Relaxed crystal structures

Sm2PbO (P4/nmm), relaxed in r2SCAN:
{"group": "P4/nmm", "origin": 2, "cell": {"a": 4.613, "c": 9.046}, "sites": [["Sm", "2a", 0.75, 0.25, 0], ["Sm", "2c", 0.25, 0.25, 0.3336], ["Pb", "2c", 0.25, 0.25, 0.7015], ["O", "2c", 0.25, 0.25, 0.0753]]}
